Relaxed structures from a DFT study of these cases:
- a 2-atom Au cluster on Si(111), with one CH3 on each top Si atom
- a single Au adatom on Si(111), with one CH3 on each top Si atom
- a 3-atom Au cluster on Si(111), with one CH3 on each top Si atom
- a 4-atom Au cluster on Si(111), with one CH3 on each top Si atom
- a 5-atom Au cluster on Si(111), with one CH3 on each top Si atom
- a 6-atom Au cluster on Si(111), with one CH3 on each top Si atom

They can include metastable forms and reference structures, such as a clean host or a free molecule. Learned potentials proposed many of the starting structures, and made any amorphous part.

A slab (Au3C9H36Si54, net moment 0.5 μB), relaxed in r2SCAN+rVV10 with the first 27 atoms held:
102
Lattice="11.531 0 0 -5.7655 9.9861 0 0 0 29.4" pbc="T T F"
H 1.919 1.111 2
H 5.762 1.111 2
H 9.606 1.111 2
H -0.003 4.44 2
H 3.841 4.44 2
H 7.684 4.44 2
H -1.925 7.769 2
H 1.919 7.769 2
H 5.762 7.769 2
Si 1.919 1.111 3.496
Si 5.762 1.111 3.496
Si 9.606 1.111 3.496
Si -0.003 4.44 3.496
Si 3.841 4.44 3.496
Si 7.684 4.44 3.496
Si -1.925 7.769 3.496
Si 1.919 7.769 3.496
Si 5.762 7.769 3.496
Si 3.841 0.002 4.28
Si 7.684 0.002 4.28
Si 11.528 0.002 4.28
Si 1.919 3.33 4.28
Si 5.762 3.33 4.28
Si 9.606 3.33 4.28
Si -0.003 6.659 4.28
Si 3.841 6.659 4.28
Si 7.684 6.659 4.28
Si 3.838 0.002 6.623
Si 7.682 0.003 6.626
Si 11.526 0.002 6.625
Si 1.917 3.33 6.622
Si 5.761 3.332 6.626
Si 9.603 3.331 6.626
Si -0.006 6.659 6.626
Si 3.839 6.66 6.626
Si 7.682 6.659 6.626
Si -0.004 2.222 7.415
Si 3.839 2.22 7.413
Si 7.682 2.221 7.422
Si -1.927 5.55 7.422
Si 1.918 5.548 7.414
Si 5.762 5.55 7.421
Si -3.848 8.879 7.416
Si -0.006 8.879 7.415
Si 3.839 8.879 7.418
Si -0.006 2.222 9.759
Si 3.838 2.221 9.754
Si 7.684 2.221 9.768
Si -1.929 5.549 9.769
Si 1.915 5.55 9.756
Si 5.759 5.553 9.767
Si -3.852 8.877 9.76
Si -0.007 8.88 9.758
Si 3.837 8.879 9.761
Si 1.917 1.111 10.558
Si 5.759 1.111 10.56
Si 9.608 1.109 10.565
Si -0.002 4.44 10.563
Si 3.837 4.438 10.557
Si 7.68 4.44 10.573
Si -1.927 7.771 10.564
Si 1.915 7.768 10.555
Si 5.758 7.773 10.568
C 1.912 7.749 12.441
C 1.913 1.115 12.457
C 5.725 1.106 12.455
C 9.624 1.123 12.456
C 0.001 4.444 12.462
C 3.852 4.412 12.452
C 7.675 4.435 12.473
C -1.929 7.772 12.463
C 5.771 7.794 12.46
H 5.101 0.295 12.831
H 10.635 1.008 12.849
H 1.502 2.049 12.844
H 5.324 2.044 12.843
H 9.222 2.06 12.845
H 3.235 3.603 12.846
H 4.869 4.267 12.821
H 1.282 6.95 12.834
H 2.915 7.596 12.846
H 1.308 0.296 12.851
H 9.019 0.319 12.884
H 2.924 1.006 12.852
H 6.724 0.963 12.889
H -0.591 3.617 12.859
H 7.105 3.59 12.862
H 1.014 4.352 12.857
H 8.689 4.358 12.868
H 7.229 5.349 12.87
H -0.42 5.372 12.851
H 3.488 5.351 12.881
H -2.525 6.947 12.856
H 5.177 6.982 12.892
H -0.917 7.676 12.86
H 6.785 7.695 12.851
H -2.351 8.7 12.852
H 1.551 8.691 12.862
H 5.351 8.721 12.854
Au 7.554 0.477 15.279
Au 4.388 6.191 15.359
Au 3.34 8.484 15.533

A slab (Au3C9H36Si54, net moment 0.4 μB), relaxed in r2SCAN+rVV10 with the first 27 atoms held:
102
Lattice="11.531 0 0 -5.7655 9.9861 0 0 0 29.4" pbc="T T F"
H 1.919 1.111 2
H 5.762 1.111 2
H 9.606 1.111 2
H -0.003 4.44 2
H 3.841 4.44 2
H 7.684 4.44 2
H -1.925 7.769 2
H 1.919 7.769 2
H 5.762 7.769 2
Si 1.919 1.111 3.496
Si 5.762 1.111 3.496
Si 9.606 1.111 3.496
Si -0.003 4.44 3.496
Si 3.841 4.44 3.496
Si 7.684 4.44 3.496
Si -1.925 7.769 3.496
Si 1.919 7.769 3.496
Si 5.762 7.769 3.496
Si 3.841 0.002 4.28
Si 7.684 0.002 4.28
Si 11.528 0.002 4.28
Si 1.919 3.33 4.28
Si 5.762 3.33 4.28
Si 9.606 3.33 4.28
Si -0.003 6.659 4.28
Si 3.841 6.659 4.28
Si 7.684 6.659 4.28
Si 3.837 0.003 6.626
Si 7.683 0.005 6.624
Si 11.525 0.003 6.625
Si 1.916 3.331 6.626
Si 5.759 3.332 6.626
Si 9.602 3.333 6.623
Si -0.004 6.66 6.627
Si 3.838 6.659 6.628
Si 7.68 6.659 6.626
Si -0.008 2.223 7.414
Si 3.839 2.221 7.421
Si 7.683 2.224 7.419
Si -1.926 5.55 7.418
Si 1.919 5.548 7.423
Si 5.761 5.549 7.425
Si -3.849 8.877 7.418
Si -0.002 8.88 7.414
Si 3.838 8.879 7.417
Si -0.01 2.225 9.756
Si 3.835 2.22 9.766
Si 7.679 2.227 9.764
Si 1.917 5.549 9.771
Si -1.93 5.555 9.763
Si 5.756 5.553 9.773
Si -3.851 8.879 9.76
Si -0.005 8.881 9.755
Si 3.837 8.881 9.761
Si 1.909 1.111 10.556
Si 5.762 1.111 10.563
Si 9.603 1.114 10.562
Si -0.008 4.441 10.567
Si 3.84 4.434 10.579
Si 7.683 4.446 10.573
Si -1.923 7.775 10.558
Si 1.916 7.771 10.564
Si 5.759 7.774 10.568
C 1.88 1.114 12.445
C -1.892 7.786 12.444
C 5.766 1.118 12.457
C 9.599 1.111 12.461
C -0.011 4.437 12.466
C 3.843 4.419 12.48
C 7.701 4.442 12.47
C 1.915 7.767 12.463
C 5.736 7.778 12.46
H 1.293 0.285 12.844
H 1.457 2.04 12.838
H 5.405 2.073 12.844
H 8.715 4.302 12.85
H 5.124 6.961 12.847
H -0.878 7.659 12.827
H 5.115 0.345 12.869
H 9.002 0.284 12.85
H 2.88 1.014 12.876
H 6.768 0.957 12.856
H 10.609 1.01 12.86
H 9.176 2.038 12.853
H -0.608 3.611 12.855
H 3.295 3.559 12.874
H 7.078 3.641 12.873
H 1.001 4.329 12.861
H 4.862 4.368 12.868
H 3.384 5.324 12.882
H -0.43 5.364 12.861
H 7.338 5.39 12.883
H 1.32 6.939 12.853
H -2.509 6.992 12.873
H 2.927 7.666 12.857
H 6.735 7.658 12.891
H -2.276 8.723 12.856
H 1.491 8.691 12.859
H 5.329 8.711 12.853
Au 7.587 6.599 15.302
Au 3.751 1.259 15.422
Au -3.2 9.012 15.451

A slab (Au3C9H36Si54, net moment 1 μB), relaxed in r2SCAN+rVV10 with the first 27 atoms held:
102
Lattice="11.531 0 0 -5.7655 9.9861 0 0 0 29.4" pbc="T T F"
H 1.919 1.111 2
H 5.762 1.111 2
H 9.606 1.111 2
H -0.003 4.44 2
H 3.841 4.44 2
H 7.684 4.44 2
H -1.925 7.769 2
H 1.919 7.769 2
H 5.762 7.769 2
Si 1.919 1.111 3.496
Si 5.762 1.111 3.496
Si 9.606 1.111 3.496
Si -0.003 4.44 3.496
Si 3.841 4.44 3.496
Si 7.684 4.44 3.496
Si -1.925 7.769 3.496
Si 1.919 7.769 3.496
Si 5.762 7.769 3.496
Si 3.841 0.002 4.28
Si 7.684 0.002 4.28
Si 11.528 0.002 4.28
Si 1.919 3.33 4.28
Si 5.762 3.33 4.28
Si 9.606 3.33 4.28
Si -0.003 6.659 4.28
Si 3.841 6.659 4.28
Si 7.684 6.659 4.28
Si 3.841 0.004 6.629
Si 7.687 0.004 6.628
Si 11.523 0.003 6.627
Si 1.918 3.33 6.629
Si 5.762 3.331 6.63
Si 9.605 3.328 6.629
Si -0.002 6.657 6.629
Si 3.841 6.661 6.629
Si 7.683 6.657 6.629
Si -0.004 2.22 7.412
Si 3.84 2.222 7.415
Si 7.682 2.221 7.416
Si -1.925 5.547 7.41
Si 1.921 5.55 7.412
Si 5.76 5.55 7.413
Si -3.85 8.88 7.401
Si -0.001 8.879 7.406
Si 3.839 8.878 7.419
Si -0.008 2.22 9.761
Si 3.84 2.224 9.765
Si 7.685 2.221 9.767
Si -1.926 5.535 9.761
Si 1.921 5.55 9.761
Si 5.76 5.549 9.763
Si -3.869 8.893 9.75
Si 0.013 8.889 9.756
Si 3.837 8.883 9.772
Si -1.931 7.778 10.473
Si 1.917 1.119 10.556
Si 5.761 1.117 10.56
Si 9.604 1.115 10.567
Si 0.005 4.436 10.552
Si 3.84 4.441 10.559
Si 7.677 4.44 10.558
Si 1.919 7.764 10.562
Si 5.757 7.766 10.558
C -1.953 7.814 12.414
C 1.913 1.113 12.461
C 5.755 1.098 12.465
C 9.597 1.117 12.47
C 0.027 4.412 12.451
C 3.842 4.439 12.462
C 7.668 4.437 12.459
C 1.922 7.76 12.467
C 5.771 7.772 12.463
H -1.299 6.925 12.633
H -2.987 7.69 12.741
H 0.635 3.587 12.826
H 6.662 4.275 12.849
H -1.526 8.75 12.77
H 2.511 0.292 12.86
H 6.35 0.27 12.854
H 10.221 0.314 12.866
H 0.9 1.009 12.852
H 4.74 0.995 12.854
H 8.586 0.974 12.856
H 2.327 2.044 12.855
H 6.171 2.023 12.869
H 9.972 2.061 12.872
H 4.448 3.619 12.852
H 8.312 3.654 12.864
H -0.975 4.289 12.871
H 2.831 4.326 12.857
H 0.44 5.335 12.864
H 4.252 5.371 12.856
H 8.029 5.383 12.869
H 2.549 6.954 12.852
H 6.384 6.961 12.86
H 0.919 7.616 12.877
H 4.762 7.646 12.859
H 2.309 8.701 12.861
H 6.162 8.714 12.851
Au -1.533 6.817 14.57
Au -1.963 4.39 15.624
Au -1.051 6.462 17.04

A slab (Au3C9H36Si54, net moment 1 μB), relaxed in r2SCAN+rVV10 with the first 27 atoms held:
102
Lattice="11.531 0 0 -5.7655 9.9861 0 0 0 29.4" pbc="T T F"
H 1.919 1.111 2
H 5.762 1.111 2
H 9.606 1.111 2
H -0.003 4.44 2
H 3.841 4.44 2
H 7.684 4.44 2
H -1.925 7.769 2
H 1.919 7.769 2
H 5.762 7.769 2
Si 1.919 1.111 3.496
Si 5.762 1.111 3.496
Si 9.606 1.111 3.496
Si -0.003 4.44 3.496
Si 3.841 4.44 3.496
Si 7.684 4.44 3.496
Si -1.925 7.769 3.496
Si 1.919 7.769 3.496
Si 5.762 7.769 3.496
Si 3.841 0.002 4.28
Si 7.684 0.002 4.28
Si 11.528 0.002 4.28
Si 1.919 3.33 4.28
Si 5.762 3.33 4.28
Si 9.606 3.33 4.28
Si -0.003 6.659 4.28
Si 3.841 6.659 4.28
Si 7.684 6.659 4.28
Si 3.841 0.001 6.627
Si 11.527 -0.001 6.626
Si 1.919 3.329 6.627
Si 5.761 3.329 6.627
Si 9.608 3.328 6.627
Si -3.844 6.66 6.627
Si -0.001 6.659 6.627
Si 3.84 6.662 6.624
Si 1.919 9.983 6.626
Si -0.001 2.217 7.409
Si 3.84 2.219 7.412
Si 7.684 2.217 7.403
Si -1.922 5.547 7.411
Si 1.922 5.549 7.407
Si 5.762 5.551 7.401
Si -3.847 8.878 7.41
Si -0.003 8.877 7.413
Si 3.841 8.879 7.416
Si 5.747 5.561 9.748
Si 0.003 2.216 9.756
Si 3.842 2.219 9.76
Si 7.685 2.202 9.75
Si -1.907 5.553 9.762
Si 1.926 5.554 9.754
Si -3.845 8.879 9.757
Si 0 8.875 9.762
Si 3.838 8.879 9.767
Si 0.016 4.433 10.542
Si 7.679 4.438 10.479
Si 1.922 1.109 10.554
Si 5.76 1.107 10.554
Si 9.613 1.113 10.556
Si 3.841 4.437 10.551
Si -1.924 7.772 10.552
Si 1.919 7.766 10.562
Si 5.766 7.775 10.554
C 0.057 4.416 12.438
C 7.619 4.436 12.416
C 1.921 1.109 12.458
C 5.759 1.103 12.459
C 9.595 1.121 12.461
C 3.856 4.445 12.456
C -1.931 7.777 12.453
C 1.915 7.756 12.466
C 5.761 7.78 12.458
H 8.2 3.545 12.723
H 8.071 5.409 12.706
H 0.905 1.03 12.85
H 4.744 0.993 12.845
H 8.581 0.993 12.844
H 0.727 3.642 12.813
H 4.44 3.611 12.848
H 6.597 4.365 12.781
H 4.287 5.371 12.842
H 4.748 7.66 12.846
H -1.529 8.711 12.849
H 6.157 8.721 12.845
H 2.498 0.271 12.852
H 6.355 0.277 12.852
H 10.204 0.309 12.862
H 2.357 2.029 12.85
H 6.167 2.031 12.864
H 9.989 2.057 12.863
H -0.934 4.212 12.857
H 2.845 4.359 12.857
H 0.38 5.373 12.852
H 2.528 6.942 12.855
H -1.325 6.964 12.863
H 6.372 6.973 12.868
H 0.906 7.627 12.862
H -2.941 7.661 12.852
H 2.312 8.692 12.864
Au 8.769 4.584 14.522
Au -0.999 6.252 15.629
Au -1.907 4.065 16.865

A slab (Au3C9H36Si54, net moment 0.3 μB), relaxed in PBEsol with the first 27 atoms held:
102
Lattice="11.531 0 0 -5.7655 9.9861 0 0 0 29.4" pbc="T T F"
H 1.919 1.111 2
H 5.762 1.111 2
H 9.606 1.111 2
H -0.003 4.44 2
H 3.841 4.44 2
H 7.684 4.44 2
H -1.925 7.769 2
H 1.919 7.769 2
H 5.762 7.769 2
Si 1.919 1.111 3.496
Si 5.762 1.111 3.496
Si 9.606 1.111 3.496
Si -0.003 4.44 3.496
Si 3.841 4.44 3.496
Si 7.684 4.44 3.496
Si -1.925 7.769 3.496
Si 1.919 7.769 3.496
Si 5.762 7.769 3.496
Si 3.841 0.002 4.28
Si 7.684 0.002 4.28
Si 11.528 0.002 4.28
Si 1.919 3.33 4.28
Si 5.762 3.33 4.28
Si 9.606 3.33 4.28
Si -0.003 6.659 4.28
Si 3.841 6.659 4.28
Si 7.684 6.659 4.28
Si 3.837 0 6.626
Si 7.686 0.002 6.621
Si 1.919 3.328 6.624
Si 5.761 3.328 6.626
Si 9.606 3.331 6.622
Si -0.002 6.658 6.625
Si 3.843 6.654 6.626
Si 7.684 6.657 6.627
Si 5.764 9.984 6.625
Si -0.005 2.219 7.411
Si 3.84 2.218 7.421
Si 7.687 2.22 7.414
Si -1.924 5.548 7.418
Si 1.92 5.547 7.418
Si 5.766 5.544 7.426
Si -3.847 8.874 7.428
Si 0 8.88 7.41
Si 3.841 8.874 7.411
Si -0.002 8.88 9.749
Si 0 2.217 9.752
Si 3.838 2.215 9.765
Si 7.686 2.223 9.757
Si 1.919 5.545 9.763
Si 5.761 5.546 9.774
Si -1.925 5.553 9.763
Si -3.846 8.873 9.776
Si 3.843 8.872 9.752
Si 1.916 1.107 10.575
Si 5.768 1.11 10.562
Si 9.61 1.104 10.555
Si -0.004 4.434 10.563
Si 3.839 4.431 10.575
Si 7.69 4.439 10.576
Si -1.913 7.771 10.57
Si 1.918 7.768 10.559
Si 5.761 7.764 10.58
C 1.863 1.128 12.463
C 5.782 1.141 12.454
C 9.615 1.07 12.452
C 0.001 4.417 12.462
C 3.84 4.426 12.474
C 7.732 4.374 12.469
C 5.685 7.748 12.468
C -1.844 7.778 12.452
C 1.901 7.769 12.457
H 8.968 0.263 12.829
H 10.63 0.899 12.842
H 1.37 2.038 12.836
H 5.427 2.114 12.828
H -0.619 3.592 12.848
H 8.73 4.058 12.811
H 1.267 6.957 12.844
H 4.96 6.994 12.81
H -0.825 7.559 12.805
H 1.503 8.718 12.849
H 1.315 0.26 12.864
H 5.121 0.379 12.897
H 6.796 0.979 12.852
H 2.863 1.089 12.936
H 9.244 2.018 12.87
H 3.278 3.566 12.875
H 7.004 3.643 12.851
H 1.021 4.279 12.852
H 4.867 4.366 12.865
H 3.386 5.347 12.873
H -0.401 5.357 12.871
H -2.522 7.038 12.916
H 2.915 7.632 12.862
H 5.366 8.723 12.864
H -2.133 8.754 12.885
H 7.525 5.352 12.957
H 6.651 7.501 12.952
Au 7.643 6.521 15.19
Au 3.777 1.167 15.428
Au -3.171 8.931 15.396

A slab (Au3C9H36Si54, net moment 0.4 μB), relaxed in rev-vdW-DF2 with the first 27 atoms held:
102
Lattice="11.531 0 0 -5.7655 9.9861 0 0 0 29.4" pbc="T T F"
H 1.919 1.111 2
H 5.762 1.111 2
H 9.606 1.111 2
H -0.003 4.44 2
H 3.841 4.44 2
H 7.684 4.44 2
H -1.925 7.769 2
H 1.919 7.769 2
H 5.762 7.769 2
Si 1.919 1.111 3.496
Si 5.762 1.111 3.496
Si 9.606 1.111 3.496
Si -0.003 4.44 3.496
Si 3.841 4.44 3.496
Si 7.684 4.44 3.496
Si -1.925 7.769 3.496
Si 1.919 7.769 3.496
Si 5.762 7.769 3.496
Si 3.841 0.002 4.28
Si 7.684 0.002 4.28
Si 11.528 0.002 4.28
Si 1.919 3.33 4.28
Si 5.762 3.33 4.28
Si 9.606 3.33 4.28
Si -0.003 6.659 4.28
Si 3.841 6.659 4.28
Si 7.684 6.659 4.28
Si 3.838 0.002 6.636
Si 7.684 0.003 6.632
Si 11.527 0.001 6.635
Si 1.917 3.33 6.636
Si 5.76 3.33 6.636
Si 9.603 3.331 6.632
Si -0.003 6.658 6.636
Si 3.84 6.658 6.637
Si 7.682 6.658 6.636
Si -0.006 2.222 7.434
Si 3.84 2.22 7.44
Si 7.684 2.221 7.437
Si -1.925 5.548 7.438
Si 1.919 5.548 7.442
Si 5.762 5.548 7.443
Si -3.848 8.876 7.439
Si -0.001 8.879 7.433
Si 3.839 8.878 7.436
Si -0.006 2.221 9.785
Si 3.837 2.218 9.794
Si 7.681 2.223 9.79
Si 1.918 5.547 9.798
Si -1.929 5.552 9.791
Si 5.758 5.551 9.799
Si -3.848 8.877 9.792
Si -0.005 8.879 9.782
Si 3.839 8.877 9.788
Si 1.913 1.109 10.599
Si 5.763 1.108 10.599
Si 9.605 1.111 10.598
Si -0.007 4.438 10.603
Si 3.84 4.434 10.613
Si 7.684 4.441 10.606
Si -1.921 7.77 10.597
Si 1.917 7.769 10.6
Si 5.761 7.771 10.606
C 1.883 1.119 12.496
C 5.766 1.112 12.502
C 9.603 1.105 12.507
C -0.007 4.435 12.513
C 3.844 4.428 12.522
C 7.7 4.424 12.512
C -1.893 7.778 12.493
C 1.913 7.768 12.509
C 5.734 7.772 12.507
H 1.3 0.278 12.899
H 5.119 0.324 12.912
H 9.001 0.273 12.898
H 2.89 1.036 12.934
H 6.778 0.958 12.902
H 10.621 0.998 12.906
H 1.442 2.048 12.885
H 9.181 2.038 12.905
H 5.393 2.068 12.896
H -0.606 3.602 12.906
H 3.291 3.566 12.923
H 7.068 3.617 12.908
H 1.012 4.327 12.909
H 8.719 4.269 12.892
H 4.87 4.375 12.914
H 3.383 5.341 12.924
H -0.43 5.367 12.912
H 7.341 5.375 12.94
H 1.313 6.935 12.902
H -2.513 6.977 12.924
H 5.109 6.954 12.891
H -0.873 7.649 12.881
H 6.735 7.641 12.947
H 2.932 7.665 12.906
H -2.281 8.72 12.91
H 1.487 8.699 12.907
H 5.33 8.715 12.903
Au 7.634 6.648 15.457
Au 3.763 1.38 15.612
Au -3.169 9.094 15.592

A slab (Au3C9H36Si54, net moment 1 μB), relaxed in PBEsol with the first 27 atoms held:
102
Lattice="11.531 0 0 -5.7655 9.9861 0 0 0 29.4" pbc="T T F"
H 1.919 1.111 2
H 5.762 1.111 2
H 9.606 1.111 2
H -0.003 4.44 2
H 3.841 4.44 2
H 7.684 4.44 2
H -1.925 7.769 2
H 1.919 7.769 2
H 5.762 7.769 2
Si 1.919 1.111 3.496
Si 5.762 1.111 3.496
Si 9.606 1.111 3.496
Si -0.003 4.44 3.496
Si 3.841 4.44 3.496
Si 7.684 4.44 3.496
Si -1.925 7.769 3.496
Si 1.919 7.769 3.496
Si 5.762 7.769 3.496
Si 3.841 0.002 4.28
Si 7.684 0.002 4.28
Si 11.528 0.002 4.28
Si 1.919 3.33 4.28
Si 5.762 3.33 4.28
Si 9.606 3.33 4.28
Si -0.003 6.659 4.28
Si 3.841 6.659 4.28
Si 7.684 6.659 4.28
Si 3.842 0.004 6.625
Si 7.687 0.003 6.625
Si 11.523 0.002 6.623
Si 1.918 3.33 6.625
Si 5.763 3.33 6.625
Si 9.605 3.328 6.625
Si -0.002 6.657 6.626
Si 3.841 6.66 6.624
Si 7.684 6.656 6.626
Si -0.003 2.219 7.406
Si 3.841 2.222 7.407
Si 7.683 2.221 7.41
Si -1.924 5.547 7.408
Si 1.921 5.549 7.405
Si 5.762 5.549 7.406
Si -3.848 8.879 7.395
Si 0 8.878 7.4
Si 3.84 8.877 7.411
Si -3.87 8.893 9.742
Si 0.017 8.889 9.748
Si -0.008 2.219 9.751
Si 3.841 2.224 9.753
Si 7.687 2.22 9.757
Si -1.925 5.531 9.759
Si 1.921 5.547 9.751
Si 5.762 5.547 9.752
Si 3.838 8.881 9.759
Si 1.918 1.12 10.545
Si 5.762 1.118 10.548
Si 0.007 4.433 10.547
Si 3.841 4.441 10.547
Si -1.929 7.778 10.463
Si 5.757 7.764 10.546
Si 9.605 1.112 10.555
Si 7.677 4.437 10.552
Si 1.922 7.761 10.552
C 1.915 1.117 12.448
C 0.048 4.405 12.445
C 3.847 4.439 12.45
C -1.959 7.828 12.416
C 5.771 7.772 12.449
C 5.757 1.103 12.451
C 9.598 1.11 12.457
C 7.661 4.431 12.452
C 1.936 7.76 12.455
H -1.268 6.934 12.595
H -3.013 7.688 12.707
H -1.546 8.792 12.746
H 6.383 0.285 12.844
H 8.584 0.928 12.843
H 0.897 0.977 12.842
H 4.737 0.971 12.845
H 2.3 2.071 12.841
H 0.701 3.595 12.807
H 4.487 3.632 12.84
H 6.649 4.237 12.839
H 2.832 4.292 12.849
H 4.231 5.393 12.843
H 2.606 6.974 12.836
H 6.415 6.973 12.849
H 4.758 7.614 12.849
H 2.292 8.725 12.847
H 6.137 8.735 12.838
H 2.548 0.311 12.851
H 10.256 0.321 12.853
H 6.151 2.049 12.854
H 9.941 2.074 12.866
H 8.334 3.661 12.865
H -0.95 4.245 12.892
H 0.436 5.351 12.857
H 7.998 5.393 12.872
H 0.936 7.572 12.882
Au -1.58 6.832 14.479
Au -1.958 4.466 15.612
Au -1.143 6.591 16.982

A slab (Au3C9H36Si54, net moment 1 μB), relaxed in rev-vdW-DF2 with the first 27 atoms held:
102
Lattice="11.531 0 0 -5.7655 9.9861 0 0 0 29.4" pbc="T T F"
H 1.919 1.111 2
H 5.762 1.111 2
H 9.606 1.111 2
H -0.003 4.44 2
H 3.841 4.44 2
H 7.684 4.44 2
H -1.925 7.769 2
H 1.919 7.769 2
H 5.762 7.769 2
Si 1.919 1.111 3.496
Si 5.762 1.111 3.496
Si 9.606 1.111 3.496
Si -0.003 4.44 3.496
Si 3.841 4.44 3.496
Si 7.684 4.44 3.496
Si -1.925 7.769 3.496
Si 1.919 7.769 3.496
Si 5.762 7.769 3.496
Si 3.841 0.002 4.28
Si 7.684 0.002 4.28
Si 11.528 0.002 4.28
Si 1.919 3.33 4.28
Si 5.762 3.33 4.28
Si 9.606 3.33 4.28
Si -0.003 6.659 4.28
Si 3.841 6.659 4.28
Si 7.684 6.659 4.28
Si 3.842 0.004 6.636
Si 7.687 0.003 6.636
Si 11.523 0.003 6.634
Si 1.919 3.329 6.636
Si 5.763 3.33 6.637
Si 9.605 3.328 6.636
Si -0.001 6.657 6.637
Si 3.841 6.66 6.635
Si 7.684 6.657 6.637
Si -0.003 2.219 7.428
Si 3.841 2.222 7.431
Si 7.683 2.22 7.432
Si -1.924 5.548 7.428
Si 1.922 5.549 7.428
Si 5.761 5.55 7.429
Si -3.849 8.88 7.417
Si 0 8.878 7.423
Si 3.84 8.877 7.434
Si -0.007 2.218 9.783
Si 3.841 2.222 9.789
Si 7.686 2.219 9.789
Si -1.925 5.531 9.787
Si 1.922 5.548 9.782
Si 5.761 5.548 9.784
Si -3.868 8.891 9.773
Si 0.015 8.887 9.781
Si 3.839 8.881 9.793
Si -1.929 7.775 10.505
Si 1.918 1.118 10.586
Si 5.762 1.115 10.589
Si 9.605 1.113 10.593
Si 0.007 4.434 10.58
Si 3.841 4.44 10.587
Si 7.677 4.437 10.586
Si 1.922 7.762 10.59
Si 5.759 7.764 10.586
C 1.914 1.115 12.5
C 5.76 1.1 12.504
C 9.6 1.116 12.506
C 0.035 4.411 12.488
C 3.846 4.441 12.501
C 7.667 4.436 12.494
C -1.964 7.83 12.459
C 1.928 7.76 12.503
C 5.772 7.771 12.501
H -1.298 6.948 12.705
H -3.008 7.704 12.777
H -1.547 8.787 12.797
H 2.533 0.301 12.903
H 6.372 0.276 12.896
H 10.244 0.319 12.904
H 0.896 0.99 12.894
H 4.74 0.983 12.899
H 8.585 0.954 12.896
H 6.167 2.039 12.908
H 2.312 2.061 12.895
H 9.961 2.074 12.908
H 0.67 3.595 12.861
H 4.472 3.626 12.893
H 8.331 3.661 12.904
H -0.969 4.265 12.915
H 2.831 4.308 12.9
H 6.656 4.254 12.886
H 0.432 5.351 12.898
H 4.243 5.387 12.895
H 8.01 5.398 12.903
H 2.578 6.963 12.892
H 6.404 6.964 12.9
H 0.922 7.594 12.917
H 4.759 7.627 12.901
H 2.297 8.717 12.898
H 6.152 8.726 12.892
Au -1.547 6.892 14.668
Au -1.962 4.482 15.808
Au -1.051 6.646 17.178

A slab (Au4C9H36Si54), relaxed in r2SCAN+rVV10 with the first 27 atoms held:
103
Lattice="11.531 0 0 -5.7655 9.9861 0 0 0 29.4" pbc="T T F"
H 1.919 1.111 2
H 5.762 1.111 2
H 9.606 1.111 2
H -0.003 4.44 2
H 3.841 4.44 2
H 7.684 4.44 2
H -1.925 7.769 2
H 1.919 7.769 2
H 5.762 7.769 2
Si 1.919 1.111 3.496
Si 5.762 1.111 3.496
Si 9.606 1.111 3.496
Si -0.003 4.44 3.496
Si 3.841 4.44 3.496
Si 7.684 4.44 3.496
Si -1.925 7.769 3.496
Si 1.919 7.769 3.496
Si 5.762 7.769 3.496
Si 3.841 0.002 4.28
Si 7.684 0.002 4.28
Si 11.528 0.002 4.28
Si 1.919 3.33 4.28
Si 5.762 3.33 4.28
Si 9.606 3.33 4.28
Si -0.003 6.659 4.28
Si 3.841 6.659 4.28
Si 7.684 6.659 4.28
Si 3.84 0.001 6.629
Si 7.685 -0.001 6.628
Si 11.529 0.001 6.629
Si 1.919 3.331 6.628
Si 5.761 3.328 6.629
Si 9.607 3.328 6.629
Si 0 6.662 6.625
Si 3.837 6.659 6.627
Si 7.683 6.661 6.628
Si -0.001 2.22 7.413
Si 3.839 2.219 7.414
Si 7.684 2.218 7.412
Si 1.917 5.55 7.413
Si 5.759 5.549 7.407
Si -1.922 5.55 7.402
Si -3.847 8.878 7.416
Si -0.003 8.879 7.413
Si 3.842 8.877 7.413
Si -1.903 5.563 9.749
Si 0.002 2.219 9.762
Si 3.838 2.219 9.763
Si 7.686 2.209 9.764
Si 1.916 5.554 9.762
Si 5.747 5.557 9.756
Si -3.847 8.879 9.767
Si 0 8.88 9.762
Si 3.84 8.874 9.763
Si 9.615 1.107 10.549
Si 7.692 4.451 10.482
Si 1.92 1.109 10.562
Si 5.756 1.11 10.558
Si 0 4.435 10.559
Si 3.832 4.437 10.551
Si -1.923 7.775 10.556
Si 1.918 7.771 10.562
Si 5.763 7.77 10.561
C 7.706 4.487 12.417
C 1.917 1.112 12.467
C 5.741 1.083 12.461
C 9.628 1.095 12.452
C -0.019 4.442 12.463
C 3.807 4.444 12.454
C 5.765 7.75 12.467
C -1.919 7.771 12.461
C 1.925 7.772 12.466
H 7.023 3.62 12.639
H 5.146 0.247 12.834
H 8.998 0.296 12.849
H 10.639 0.953 12.839
H 3.192 3.629 12.841
H 8.724 4.331 12.772
H -0.422 5.38 12.849
H 3.404 5.382 12.841
H 7.296 5.43 12.774
H -0.905 7.669 12.85
H 1.326 0.28 12.856
H 2.929 1.018 12.865
H 6.748 0.979 12.872
H 1.488 2.036 12.858
H 5.309 1.999 12.872
H 9.248 2.034 12.861
H -0.628 3.627 12.859
H 0.989 4.325 12.865
H 4.806 4.318 12.878
H -2.512 6.945 12.857
H 5.178 6.915 12.855
H 1.314 6.958 12.862
H 2.937 7.648 12.855
H 6.78 7.656 12.857
H -2.338 8.698 12.855
H 1.53 8.709 12.863
H 5.341 8.671 12.87
Au 7.07 3.453 14.581
Au 8.692 1.584 15.688
Au 4.746 4.067 15.824
Au 6.488 2.396 16.846
